Relaxed point defects in GeMg9In14S32 (R3m)

Each is one defect in a periodic cell, named by the atoms that it adds and removes. Nearby atoms may have rearranged, and its site needn't be the most stable one. Unless it was free, the lattice is the bulk crystal's, which may come from another functional.

Ge in place of one Mg atom (Ge4In42Mg26S96, charge +2), relaxed in r2SCAN:
168
Lattice="11.429 6.5986 0 11.429 -6.5986 0 3.8097 -2.1995 -24.7816" pbc="T T T"
Mg 7.621 -4.398 -24.113
Mg 15.239 -4.397 -24.087
Mg 11.43 2.2 -24.088
S 15.249 -6.819 -23.357
S 5.534 -3.194 -23.356
S 9.706 -3.193 -23.356
S 13.138 -3.196 -23.355
S 17.331 -3.18 -23.355
S 20.768 -3.18 -23.355
S 11.419 -0.221 -23.357
S 19.048 -0.209 -23.359
S 13.53 3.402 -23.356
S 11.435 -6.601 -23.131
S 7.619 0.006 -23.13
S 15.235 -0.001 -23.131
In 13.343 -7.703 -21.726
In 11.431 -4.397 -21.721
In 19.05 -4.388 -21.725
In 5.712 -1.1 -21.721
In 9.526 -1.099 -21.72
In 13.326 -1.104 -21.726
In 17.145 -1.103 -21.721
In 20.951 -1.102 -21.722
In 15.238 2.203 -21.721
S 9.612 -5.55 -20.262
S 13.25 -5.551 -20.262
S 17.232 -5.546 -20.261
S 3.813 -2.201 -20.319
S 11.426 -2.201 -20.321
S 19.049 -2.195 -20.319
S 7.618 -2.098 -20.26
S 15.235 -2.1 -20.261
S 22.861 -2.098 -20.261
S 13.418 1.048 -20.262
S 17.056 1.049 -20.262
S 9.438 1.054 -20.262
Mg 7.619 -4.399 -19.358
Mg 15.239 -4.4 -19.356
Mg 11.43 2.201 -19.356
In 11.432 -6.599 -18.602
In 7.62 0.005 -18.602
In 15.235 -0.001 -18.602
Mg 3.812 -2.199 -17.815
Mg 11.429 -2.199 -17.817
Mg 19.049 -2.198 -17.816
S 13.228 -7.636 -17.036
S 11.429 -4.525 -17.043
S 19.05 -4.523 -17.038
S 5.824 -1.035 -17.038
S 9.417 -1.033 -17.04
S 13.442 -1.038 -17.037
S 17.034 -1.038 -17.041
S 21.062 -1.035 -17.041
S 15.238 2.073 -17.039
S 7.619 -4.398 -16.927
S 15.24 -4.401 -16.926
S 11.433 2.201 -16.926
In 9.521 -5.496 -15.487
In 13.336 -5.498 -15.487
In 17.144 -5.498 -15.483
In 7.622 -2.2 -15.487
In 15.239 -2.206 -15.486
In 22.859 -2.201 -15.487
In 9.531 1.104 -15.485
In 13.333 1.1 -15.483
In 17.146 1.099 -15.487
S 11.428 -6.598 -14.083
S 7.624 0.001 -14.081
S 15.24 -0.004 -14.082
S 15.238 -6.481 -13.982
S 5.819 -3.359 -13.985
S 9.417 -3.356 -13.989
S 13.436 -3.364 -13.989
S 17.043 -3.362 -13.989
S 21.061 -3.355 -13.988
S 11.433 0.12 -13.986
S 19.044 0.122 -13.988
S 13.233 3.242 -13.985
Mg 3.812 -2.201 -13.147
Mg 11.429 -2.2 -13.149
Mg 19.049 -2.198 -13.148
In 7.617 -4.398 -12.357
In 15.239 -4.4 -12.359
In 11.432 2.202 -12.358
Mg 11.41 -6.585 -11.603
Mg 7.64 0.015 -11.6
Mg 15.239 -0.021 -11.601
S 9.405 -5.428 -10.779
S 13.424 -5.444 -10.766
S 7.621 -2.3 -10.767
S 15.239 -2.337 -10.779
S 5.624 1.152 -10.766
S 9.645 1.172 -10.776
S 13.246 1.154 -10.766
S 17.232 1.153 -10.764
S 11.431 4.298 -10.768
S 3.81 -2.197 -10.667
S 11.428 -2.196 -10.698
S 19.049 -2.197 -10.697
In 5.735 -3.306 -9.294
In 3.809 0.023 -9.295
In 13.317 3.29 -9.298
In 9.558 -3.296 -9.232
In 13.315 -3.269 -9.23
In 17.163 -3.273 -9.233
In 11.417 -0.027 -9.231
In 19.063 -0.027 -9.232
In 9.493 3.304 -9.23
S 7.604 -4.389 -7.86
S 15.238 -4.415 -7.862
S 11.445 2.21 -7.861
S 11.442 -4.27 -7.721
S 9.63 -1.174 -7.723
S 13.218 -1.151 -7.72
S 17.261 -1.153 -7.724
S 20.85 -1.172 -7.722
S 7.607 2.328 -7.721
S 2.11 -1.218 -7.636
S 5.512 -1.217 -7.636
S 15.24 2.436 -7.636
Mg 11.419 -6.591 -7.015
Mg 7.635 0.008 -7.013
Mg 15.241 -0.016 -7.013
Ge 3.814 -2.201 -6.242
Mg 11.429 -2.199 -6.196
Mg 19.05 -2.198 -6.197
Mg 7.63 -4.404 -5.44
Mg 15.24 -4.389 -5.442
Mg 11.423 2.196 -5.441
S 5.538 -3.195 -4.709
S 3.811 -0.208 -4.712
S 13.516 3.404 -4.71
S 13.254 -3.262 -4.567
S 17.227 -3.263 -4.567
S 9.597 -3.247 -4.566
S 11.443 -0.088 -4.567
S 19.039 -0.089 -4.566
S 9.455 3.353 -4.568
S 11.443 -6.605 -4.512
S 7.61 -0.007 -4.51
S 15.241 0.011 -4.511
In 11.423 -4.378 -3.16
In 9.55 -1.103 -3.16
In 13.324 -1.117 -3.161
In 17.159 -1.118 -3.158
In 20.934 -1.102 -3.161
In 7.629 2.219 -3.163
In 1.899 -1.096 -3.148
In 5.723 -1.096 -3.145
In 15.242 2.19 -3.145
S 3.812 -2.202 -1.749
S 11.431 -2.2 -1.701
S 19.051 -2.2 -1.702
S 9.739 -5.622 -1.482
S 13.162 -5.611 -1.502
S 7.61 -1.994 -1.501
S 15.241 -1.954 -1.479
S 5.888 0.987 -1.503
S 9.312 0.975 -1.483
S 13.52 1.006 -1.501
S 16.962 1.006 -1.501
S 11.442 4.605 -1.501
Mg 7.642 -4.411 -0.76
Mg 15.24 -4.377 -0.76
Mg 11.41 2.187 -0.761
Ge 0.014 -0.007 -0.061
Ge 7.607 -0.007 -0.061
Ge 15.239 0.015 -0.06

In in place of one S atom (Ge3In43Mg27S95, charge +1), loosely relaxed in r2SCAN:
168
Lattice="11.429 6.5986 0 11.429 -6.5986 0 3.8097 -2.1995 -24.7816" pbc="T T T"
Mg 18.991 2.21 -24.072
Mg 15.003 -4.224 -23.99
Mg 22.889 -4.229 -24.016
S 15.298 -6.672 -23.395
S 17.263 -3.256 -23.386
S 18.987 -0.219 -23.361
S 20.721 -3.151 -23.329
S 5.498 -3.137 -23.338
S 13.018 -3.118 -23.282
S 13.546 3.52 -23.344
S 9.512 -3.199 -23.206
S 15.188 0.036 -23.165
S 7.536 0.084 -23.216
S 11.281 0.066 -23.219
S 11.391 -6.555 -23.141
In 13.295 -7.627 -21.713
In 11.28 -4.353 -21.685
In 19.006 -4.37 -21.694
In 5.676 -1.053 -21.697
In 9.489 -1.071 -21.68
In 17.082 -1.071 -21.739
In 20.9 -1.07 -21.722
In 13.231 -0.989 -21.735
In 15.214 2.252 -21.729
S 13.182 -5.497 -20.275
S 18.98 -2.167 -20.33
S 3.763 -2.136 -20.324
S 11.388 -2.149 -20.29
S 15.17 -2.057 -20.304
S 22.816 -2.08 -20.278
S 17.024 1.09 -20.284
S 17.178 -5.507 -20.249
S 7.563 -2.039 -20.236
S 20.983 1.038 -20.214
S 9.358 1.078 -20.223
S 13.403 1.113 -20.249
Mg 7.573 -4.356 -19.36
Mg 15.177 -4.348 -19.363
Mg 11.38 2.224 -19.36
In 7.567 0.033 -18.569
In 15.214 0.023 -18.61
In 22.832 0.002 -18.588
Mg 3.789 -2.176 -17.813
Mg 11.398 -2.178 -17.787
Mg 19.017 -2.186 -17.816
S 17.006 -1.022 -17.062
S 15.225 2.091 -17.055
S 13.204 -7.621 -17.049
S 11.411 -4.514 -17.044
S 19.021 -4.504 -17.019
S 5.796 -1.021 -17.019
S 9.382 -1.019 -17.034
S 13.429 -1.025 -17.048
S 21.041 -1.041 -17.041
S 7.604 -4.387 -16.935
S 15.217 -4.388 -16.938
S 11.411 2.207 -16.935
In 13.322 -5.485 -15.476
In 17.119 -5.484 -15.46
In 7.608 -2.198 -15.467
In 15.225 -2.199 -15.481
In 22.846 -2.2 -15.474
In 9.514 1.108 -15.47
In 13.319 1.107 -15.486
In 17.132 1.11 -15.486
In 20.939 1.102 -15.485
S 7.605 0.006 -14.075
S 15.231 0.001 -14.089
S 22.852 0.001 -14.083
S 15.221 -6.48 -13.992
S 9.419 -3.359 -14.003
S 13.432 -3.356 -13.989
S 21.058 -3.362 -13.984
S 17.034 -3.345 -13.993
S 11.424 0.112 -14.004
S 19.037 0.115 -14.01
S 13.227 3.243 -14.005
S 17.244 3.234 -13.99
Mg 11.424 -2.203 -13.133
Mg 19.051 -2.201 -13.136
Mg 15.237 4.394 -13.141
In 15.247 -4.403 -12.336
In 11.439 2.18 -12.342
In 19.061 2.188 -12.344
Mg 11.456 -6.614 -11.583
Mg 7.636 -0.016 -11.577
Mg 15.261 -0.021 -11.587
S 9.446 -5.452 -10.803
S 13.47 -5.46 -10.769
S 7.652 -2.339 -10.779
S 15.269 -2.339 -10.769
S 5.63 1.148 -10.781
S 9.652 1.131 -10.774
S 13.25 1.137 -10.803
S 17.276 1.134 -10.784
S 11.461 4.259 -10.788
S 3.844 -2.216 -10.702
S 11.462 -2.223 -10.694
S 19.076 -2.228 -10.695
In 19.089 -0.04 -9.255
In 13.385 3.281 -9.261
In 9.578 -3.316 -9.241
In 13.36 -3.317 -9.225
In 17.192 -3.321 -9.224
In 3.849 -0.04 -9.231
In 11.469 -0.046 -9.239
In 9.546 3.28 -9.24
In 17.164 3.278 -9.239
S 11.475 2.166 -7.862
S 19.097 2.168 -7.855
S 15.283 -4.429 -7.818
S 20.884 -1.179 -7.763
S 15.268 2.294 -7.761
S 11.471 -4.292 -7.73
S 5.637 -1.205 -7.729
S 9.695 -1.206 -7.714
S 13.263 -1.195 -7.732
S 17.32 -1.202 -7.717
S 7.664 2.314 -7.716
S 13.506 5.391 -7.727
Mg 11.488 -6.631 -7.113
Mg 7.665 -0.033 -7.133
Mg 15.294 -0.037 -7.107
Mg 11.509 -2.251 -6.222
Mg 19.12 -2.202 -6.242
Mg 15.28 4.343 -6.247
Mg 7.762 -4.465 -5.436
Mg 15.358 -4.454 -5.38
Mg 11.559 2.12 -5.447
S 17.106 3.186 -4.689
S 9.61 3.406 -4.686
S 9.725 -3.278 -4.55
S 11.516 -0.177 -4.584
S 19.158 -0.154 -4.556
S 13.514 3.289 -4.572
S 11.562 -6.638 -4.541
S 13.348 -3.299 -4.546
S 17.369 -3.337 -4.478
S 3.949 -0.161 -4.52
S 15.346 -0.081 -4.528
S 7.658 -0.035 -4.512
In 5.834 -1.381 -3.315
In 7.963 2.209 -3.322
In 11.523 -4.455 -3.189
In 2.025 -1.17 -3.19
In 9.615 -1.132 -3.198
In 13.425 -1.135 -3.209
In 17.273 -1.149 -3.171
In 21.067 -1.108 -3.18
In 15.305 2.139 -3.181
S 19.119 -2.299 -1.659
S 3.934 -2.224 -1.706
S 11.627 -2.301 -1.575
S 7.695 -2.131 -1.614
S 9.496 0.977 -1.621
S 9.755 -5.632 -1.495
S 16.999 0.929 -1.493
S 13.566 0.964 -1.513
S 11.505 4.621 -1.493
S 13.172 -5.63 -1.441
S 15.284 -2.002 -1.404
Mg 19.073 2.137 -0.785
Mg 11.487 2.207 -0.82
In 5.571 2.039 -0.686
Mg 13.596 -3.475 -0.231
Ge 11.466 -6.586 -0.108
Ge 7.626 -0.131 -0.14
Ge 15.254 0.007 -0.088

In in place of one S atom (Ge3In43Mg27S95, charge +3), relaxed in r2SCAN:
168
Lattice="11.429 6.5986 0 11.429 -6.5986 0 3.8097 -2.1995 -24.7816" pbc="T T T"
Mg 7.637 -4.407 -24.035
Mg 15.239 -4.383 -24.02
Mg 11.416 2.193 -24.035
S 15.244 -6.821 -23.362
S 5.53 -3.192 -23.362
S 13.528 3.405 -23.365
S 9.717 -3.187 -23.339
S 13.145 -3.181 -23.338
S 17.334 -3.187 -23.335
S 20.759 -3.196 -23.339
S 11.423 -0.219 -23.339
S 19.052 -0.223 -23.342
S 11.44 -6.602 -23.138
S 7.612 -0.005 -23.133
S 15.24 0.008 -23.135
In 13.339 -7.701 -21.719
In 11.433 -4.388 -21.717
In 19.045 -4.397 -21.707
In 5.72 -1.102 -21.706
In 9.528 -1.101 -21.708
In 13.328 -1.099 -21.711
In 17.149 -1.104 -21.711
In 20.948 -1.108 -21.719
In 15.244 2.196 -21.71
S 9.615 -5.553 -20.267
S 13.256 -5.549 -20.271
S 11.429 -2.195 -20.306
S 19.046 -2.203 -20.307
S 7.619 -2.106 -20.25
S 22.862 -2.11 -20.272
S 17.057 1.047 -20.251
S 15.245 4.394 -20.326
S 17.227 -5.552 -20.248
S 15.238 -2.093 -20.249
S 9.433 1.046 -20.247
S 13.426 1.049 -20.25
Mg 15.238 -4.395 -19.352
Mg 11.428 2.193 -19.354
Mg 19.055 2.191 -19.353
In 7.618 -0.005 -18.581
In 15.241 -0.006 -18.577
In 22.863 -0.007 -18.62
Mg 11.431 -2.189 -17.81
Mg 19.037 -2.217 -17.811
Mg 15.259 4.382 -17.82
S 11.432 -4.522 -17.069
S 21.056 -1.052 -17.07
S 24.67 -1.053 -17.074
S 19.055 -4.537 -17.008
S 9.41 -1.052 -17.012
S 13.451 -1.051 -17.008
S 5.823 -1.037 -17.011
S 17.041 -1.039 -17.01
S 15.234 2.065 -17.013
S 15.265 -4.395 -16.917
S 11.431 2.16 -16.918
S 19.029 2.202 -16.917
In 13.366 -5.495 -15.546
In 17.15 -5.505 -15.451
In 7.617 -2.208 -15.456
In 15.249 -2.208 -15.456
In 22.863 -2.244 -15.548
In 9.527 1.078 -15.455
In 13.336 1.08 -15.456
In 17.14 1.091 -15.457
In 20.93 1.104 -15.543
S 22.863 -0.014 -14.228
S 15.215 -6.483 -13.961
S 9.423 -3.396 -13.96
S 13.436 -3.395 -13.965
S 17.057 -3.36 -13.964
S 21.079 -3.36 -13.966
S 7.618 -0.014 -14.046
S 15.241 -0.014 -14.047
S 11.431 0.086 -13.966
S 19.072 0.117 -13.963
S 13.211 3.238 -13.966
S 17.235 3.235 -13.968
Mg 11.429 -2.232 -13.106
Mg 19.067 -2.204 -13.112
Mg 15.222 4.391 -13.114
In 15.248 -4.405 -12.355
In 11.428 2.171 -12.353
In 19.036 2.192 -12.354
Mg 22.856 -0.026 -11.879
Mg 7.614 -0.018 -11.565
Mg 15.238 -0.017 -11.566
S 7.627 -2.361 -10.759
S 15.227 -2.36 -10.757
S 5.579 1.146 -10.76
S 17.272 1.145 -10.759
S 9.641 1.156 -10.759
S 13.212 1.155 -10.758
S 13.316 -5.528 -10.683
S 20.969 1.074 -10.684
S 11.427 4.384 -10.699
S 11.423 -2.258 -10.63
S 19.074 -2.204 -10.64
S 15.204 4.395 -10.643
In 9.515 -3.299 -9.188
In 13.335 -3.298 -9.188
In 17.16 -3.308 -9.209
In 3.824 -0.032 -9.198
In 11.425 -0.045 -9.206
In 19.03 -0.03 -9.198
In 9.504 3.264 -9.197
In 13.346 3.264 -9.2
In 17.12 3.291 -9.209
Mg 22.854 0 -8.978
S 15.229 -4.424 -7.821
S 11.425 2.183 -7.825
S 19.046 2.175 -7.82
S 11.426 -4.443 -7.656
S 5.563 -1.186 -7.693
S 9.652 -1.216 -7.685
S 13.199 -1.216 -7.683
S 17.29 -1.185 -7.695
S 20.974 -1.113 -7.675
S 7.633 2.343 -7.691
S 15.22 2.342 -7.693
S 13.306 5.486 -7.675
Mg 7.614 -0.018 -7.083
Mg 15.238 -0.018 -7.083
Mg 11.425 -2.229 -6.155
Mg 19.057 -2.209 -6.168
Mg 15.224 4.389 -6.169
In 22.856 -0.039 -5.867
Mg 15.231 -4.406 -5.375
Mg 11.428 2.193 -5.381
Mg 19.055 2.192 -5.374
S 17.232 -3.252 -4.565
S 11.428 -0.114 -4.567
S 17.054 3.348 -4.567
S 9.646 -3.298 -4.523
S 13.208 -3.3 -4.526
S 3.746 -0.118 -4.546
S 19.111 -0.118 -4.546
S 7.613 -0.005 -4.548
S 15.248 -0.006 -4.547
S 9.454 3.393 -4.542
S 13.401 3.392 -4.542
In 5.729 -1.112 -3.168
In 9.52 -1.076 -3.166
In 13.339 -1.077 -3.169
In 17.131 -1.112 -3.168
In 7.598 2.183 -3.168
In 15.261 2.184 -3.167
In 11.428 -4.214 -2.959
In 20.811 -1.191 -2.995
In 13.476 5.407 -2.998
S 18.969 -2.251 -1.649
S 3.891 -2.248 -1.65
S 11.429 -2.089 -1.635
S 13.117 -5.628 -1.533
S 7.639 -1.97 -1.486
S 15.218 -1.973 -1.487
S 5.895 0.966 -1.487
S 9.315 1.008 -1.489
S 13.545 1.004 -1.488
S 16.962 0.966 -1.489
S 21.173 0.971 -1.531
S 11.429 4.646 -1.537
Mg 7.601 -4.386 -0.771
Mg 15.258 -4.387 -0.767
Mg 11.431 2.17 -0.771
Ge 7.616 0.003 -0.054
Ge 15.241 -0.003 -0.054
Ge 11.433 6.594 -0.023

In in place of one S atom (Ge3In43Mg27S95, charge +5), relaxed in r2SCAN:
168
Lattice="11.429 6.5986 0 11.429 -6.5986 0 3.8097 -2.1995 -24.7816" pbc="T T T"
Ge 15.243 4.387 -24.75
Mg 15.238 -4.401 -23.954
Mg 11.417 2.172 -23.997
Mg 19.063 2.169 -23.997
S 13.525 3.399 -23.357
S 16.959 3.4 -23.354
S 15.244 -6.84 -23.342
S 9.713 -3.199 -23.328
S 13.135 -3.18 -23.337
S 17.342 -3.184 -23.336
S 20.762 -3.203 -23.33
S 11.414 -0.239 -23.336
S 19.061 -0.243 -23.339
S 7.608 -0.009 -23.114
S 15.239 -0.002 -23.134
S 22.871 -0.01 -23.12
In 11.431 -4.398 -21.693
In 19.047 -4.4 -21.687
In 5.723 -1.104 -21.673
In 9.52 -1.107 -21.68
In 13.331 -1.102 -21.692
In 17.145 -1.105 -21.691
In 20.957 -1.111 -21.69
In 24.761 -1.104 -21.684
In 15.241 2.184 -21.694
S 13.26 -5.544 -20.261
S 11.429 -2.199 -20.307
S 19.047 -2.202 -20.306
S 21.039 1.047 -20.26
S 13.415 1.052 -20.254
S 17.062 1.05 -20.256
S 15.242 4.386 -20.322
S 17.225 -5.544 -20.245
S 7.619 -2.102 -20.233
S 15.238 -2.095 -20.247
S 22.863 -2.108 -20.249
S 9.438 1.049 -20.245
Mg 15.239 -4.391 -19.341
Mg 11.427 2.196 -19.335
Mg 19.053 2.194 -19.346
In 11.432 -6.594 -18.602
In 7.622 0.016 -18.575
In 15.237 0.01 -18.583
Mg 3.825 -2.195 -17.814
Mg 11.43 -2.182 -17.811
Mg 19.039 -2.192 -17.808
S 13.239 -7.632 -17.055
S 11.432 -4.51 -17.06
S 21.057 -1.034 -17.051
S 19.058 -4.51 -17.016
S 5.821 -1.013 -17.021
S 9.42 -1.025 -17.02
S 13.442 -1.025 -17.023
S 17.039 -1.012 -17.022
S 15.235 2.085 -17.025
S 7.602 -4.378 -16.919
S 15.262 -4.376 -16.914
S 11.431 2.196 -16.904
In 9.503 -5.478 -15.541
In 13.361 -5.478 -15.54
In 17.158 -5.48 -15.467
In 7.62 -2.177 -15.49
In 15.242 -2.175 -15.49
In 22.863 -2.209 -15.528
In 9.522 1.11 -15.469
In 13.341 1.111 -15.472
In 17.136 1.119 -15.471
S 11.432 -6.586 -14.19
S 7.628 0.012 -14.054
S 15.234 0.015 -14.057
S 15.229 -6.434 -13.954
S 9.425 -3.361 -13.984
S 13.438 -3.361 -13.983
S 5.805 -3.321 -13.993
S 17.055 -3.32 -13.99
S 21.071 -3.332 -13.953
S 11.432 0.137 -13.973
S 19.063 0.161 -13.956
S 13.222 3.265 -13.954
Mg 3.805 -2.162 -13.153
Mg 11.43 -2.189 -13.187
Mg 19.056 -2.164 -13.153
In 7.61 -4.338 -12.404
In 15.25 -4.333 -12.401
In 11.429 2.21 -12.379
Mg 22.856 -0.034 -11.83
Mg 7.659 -0.006 -11.595
Mg 15.196 -0.005 -11.597
S 5.661 1.252 -10.823
S 17.194 1.251 -10.826
S 13.33 -5.523 -10.654
S 7.653 -2.334 -10.749
S 15.2 -2.332 -10.746
S 11.427 -2.246 -10.735
S 3.81 -2.14 -10.665
S 19.042 -2.14 -10.665
S 20.95 1.077 -10.66
S 9.664 1.192 -10.723
S 13.19 1.191 -10.722
S 11.427 4.359 -10.647
In 3.968 0.075 -9.351
In 11.426 -0.128 -9.313
In 18.885 0.074 -9.35
In 9.452 3.313 -9.26
In 13.399 3.312 -9.257
In 9.557 -3.253 -9.189
In 13.295 -3.255 -9.185
In 5.713 -3.242 -9.209
In 17.138 -3.241 -9.206
Mg 11.427 -6.389 -8.853
S 15.233 -4.406 -7.841
S 19.047 2.193 -7.843
S 11.424 -4.262 -7.703
S 1.871 -1.058 -7.658
S 5.553 -1.108 -7.713
S 9.66 -1.12 -7.698
S 13.19 -1.121 -7.697
S 17.298 -1.108 -7.711
S 20.976 -1.056 -7.669
S 11.426 2.273 -7.66
S 7.64 2.413 -7.698
S 15.213 2.412 -7.7
Mg 7.622 0.048 -7.102
Mg 15.229 0.047 -7.103
In 11.421 4.504 -6.44
Mg 11.424 -2.254 -6.182
Mg 3.833 -2.161 -6.18
Mg 19.023 -2.157 -6.181
Mg 15.221 -4.457 -5.393
Mg 19.066 2.142 -5.394
Mg 11.435 1.887 -5.202
S 17.262 -3.276 -4.594
S 17.027 3.321 -4.596
S 9.639 3.527 -4.63
S 13.235 3.514 -4.622
S 9.636 -3.342 -4.509
S 13.22 -3.344 -4.512
S 11.428 -0.309 -4.499
S 3.741 -0.158 -4.514
S 19.12 -0.158 -4.514
S 7.637 0.002 -4.547
S 15.223 -0.002 -4.55
In 5.745 -1.144 -3.18
In 17.116 -1.14 -3.178
In 9.482 -1.156 -3.101
In 13.378 -1.158 -3.108
In 7.482 2.107 -3.097
In 15.365 2.111 -3.105
In 11.429 -4.177 -2.919
In 2.106 -1.212 -2.874
In 20.756 -1.208 -2.873
S 18.938 -2.332 -1.635
S 11.43 -2.1 -1.564
S 15.353 4.266 -1.634
S 13.109 -5.64 -1.52
S 7.613 -1.991 -1.471
S 15.245 -1.993 -1.474
S 5.845 0.911 -1.465
S 17.009 0.913 -1.47
S 9.297 1.001 -1.518
S 13.558 0.999 -1.518
S 21.181 0.959 -1.517
S 11.431 4.636 -1.522
Mg 11.429 2.146 -0.757
Mg 15.235 -4.4 -0.732
Mg 19.05 2.197 -0.738
Ge 7.602 -0.009 -0.002
Ge 15.251 -0.013 -0.007

In in place of one Mg atom (Ge3In43Mg26S96, charge +1), relaxed in r2SCAN:
168
Lattice="11.429 6.5986 0 11.429 -6.5986 0 3.8097 -2.1995 -24.7816" pbc="T T T"
Mg 7.622 -4.398 -24.08
Mg 15.24 -4.398 -24.091
Mg 11.43 2.2 -24.092
S 15.239 -6.813 -23.343
S 5.529 -3.191 -23.342
S 9.712 -3.19 -23.339
S 13.15 -3.19 -23.338
S 17.33 -3.192 -23.338
S 20.769 -3.193 -23.339
S 11.431 -0.214 -23.341
S 19.048 -0.216 -23.341
S 13.519 3.408 -23.341
S 11.431 -6.598 -23.128
S 7.62 0.002 -23.128
S 15.239 0 -23.129
In 13.339 -7.701 -21.722
In 11.43 -4.393 -21.721
In 19.049 -4.394 -21.719
In 5.71 -1.102 -21.723
In 9.53 -1.101 -21.721
In 13.331 -1.101 -21.72
In 17.148 -1.102 -21.72
In 20.949 -1.103 -21.721
In 15.239 2.206 -21.723
S 9.613 -5.551 -20.258
S 13.248 -5.549 -20.259
S 17.23 -5.55 -20.259
S 3.81 -2.2 -20.314
S 11.43 -2.199 -20.313
S 19.049 -2.199 -20.312
S 7.619 -2.1 -20.259
S 15.239 -2.098 -20.255
S 22.858 -2.099 -20.258
S 9.437 1.049 -20.256
S 13.422 1.052 -20.258
S 17.057 1.051 -20.26
Mg 7.62 -4.4 -19.36
Mg 15.239 -4.399 -19.36
Mg 11.429 2.2 -19.359
In 11.433 -6.6 -18.604
In 7.617 -0.001 -18.605
In 15.239 0.004 -18.604
Mg 3.811 -2.199 -17.815
Mg 11.43 -2.199 -17.815
Mg 19.049 -2.2 -17.814
S 13.228 -7.635 -17.042
S 11.431 -4.526 -17.048
S 19.048 -4.527 -17.046
S 5.824 -1.036 -17.04
S 9.415 -1.037 -17.046
S 13.444 -1.035 -17.045
S 17.035 -1.035 -17.046
S 21.064 -1.036 -17.048
S 15.24 2.074 -17.043
S 7.621 -4.399 -16.934
S 15.24 -4.398 -16.934
S 11.431 2.2 -16.934
In 9.525 -5.498 -15.491
In 13.338 -5.497 -15.487
In 17.142 -5.496 -15.484
In 7.622 -2.203 -15.486
In 15.241 -2.202 -15.492
In 22.858 -2.202 -15.488
In 9.528 1.1 -15.491
In 13.332 1.1 -15.484
In 17.148 1.1 -15.486
S 11.43 -6.599 -14.086
S 7.621 0 -14.086
S 15.24 -0.002 -14.085
S 15.238 -6.476 -13.996
S 5.822 -3.361 -13.999
S 9.426 -3.361 -14.003
S 13.436 -3.356 -14.004
S 17.044 -3.354 -14.003
S 21.054 -3.36 -14.003
S 11.427 0.116 -14.001
S 19.052 0.117 -14.001
S 13.227 3.238 -13.998
Mg 3.81 -2.2 -13.166
Mg 11.429 -2.2 -13.141
Mg 19.05 -2.199 -13.141
In 7.633 -4.406 -12.357
In 15.238 -4.383 -12.359
In 11.415 2.194 -12.357
Mg 11.421 -6.592 -11.595
Mg 7.626 0.007 -11.593
Mg 15.239 -0.007 -11.593
S 9.418 -5.434 -10.779
S 13.431 -5.427 -10.795
S 7.632 -2.316 -10.796
S 15.239 -2.322 -10.78
S 5.616 1.171 -10.796
S 9.63 1.164 -10.777
S 13.226 1.153 -10.796
S 17.252 1.151 -10.794
S 11.419 4.282 -10.797
S 3.809 -2.196 -10.715
S 11.428 -2.196 -10.7
S 19.048 -2.196 -10.699
In 5.723 -3.299 -9.302
In 3.809 0.01 -9.301
In 13.328 3.296 -9.302
In 9.548 -3.292 -9.23
In 13.316 -3.279 -9.23
In 17.161 -3.282 -9.231
In 11.424 -0.021 -9.231
In 19.054 -0.021 -9.23
In 9.5 3.309 -9.23
S 7.605 -4.389 -7.856
S 15.237 -4.414 -7.858
S 11.443 2.21 -7.858
S 2.021 -1.166 -7.762
S 5.602 -1.165 -7.765
S 15.241 2.333 -7.764
S 11.432 -4.26 -7.724
S 9.643 -1.169 -7.726
S 13.215 -1.164 -7.725
S 17.263 -1.166 -7.727
S 20.835 -1.168 -7.725
S 7.617 2.338 -7.725
Mg 11.409 -6.586 -7.05
Mg 7.643 0.014 -7.047
Mg 15.24 -0.023 -7.046
In 3.813 -2.2 -6.214
Mg 11.43 -2.198 -6.198
Mg 19.049 -2.199 -6.199
Mg 7.639 -4.409 -5.425
Mg 15.24 -4.381 -5.426
Mg 11.415 2.192 -5.426
S 9.61 -3.251 -4.569
S 13.252 -3.25 -4.57
S 17.228 -3.252 -4.569
S 5.628 -3.248 -4.558
S 3.808 -0.106 -4.561
S 11.432 -0.094 -4.57
S 19.05 -0.096 -4.569
S 9.442 3.348 -4.571
S 13.426 3.354 -4.56
S 11.443 -6.603 -4.517
S 7.614 -0.006 -4.514
S 15.242 0.011 -4.513
In 11.429 -4.381 -3.17
In 9.544 -1.106 -3.17
In 13.322 -1.11 -3.171
In 17.16 -1.113 -3.169
In 20.94 -1.106 -3.172
In 7.623 2.217 -3.171
In 1.898 -1.096 -3.124
In 5.723 -1.097 -3.123
In 15.242 2.193 -3.122
S 3.812 -2.2 -1.697
S 11.432 -2.2 -1.701
S 19.052 -2.2 -1.702
S 9.726 -5.615 -1.481
S 13.141 -5.605 -1.474
S 7.624 -1.977 -1.472
S 15.24 -1.967 -1.478
S 5.91 0.991 -1.472
S 9.325 0.983 -1.481
S 13.527 0.984 -1.472
S 16.955 0.984 -1.474
S 11.424 4.62 -1.472
Mg 7.63 -4.405 -0.763
Mg 15.24 -4.389 -0.764
Mg 11.422 2.193 -0.764
Ge 11.425 -6.596 -0.063
Ge 7.626 0.004 -0.059
Ge 15.24 -0.006 -0.058
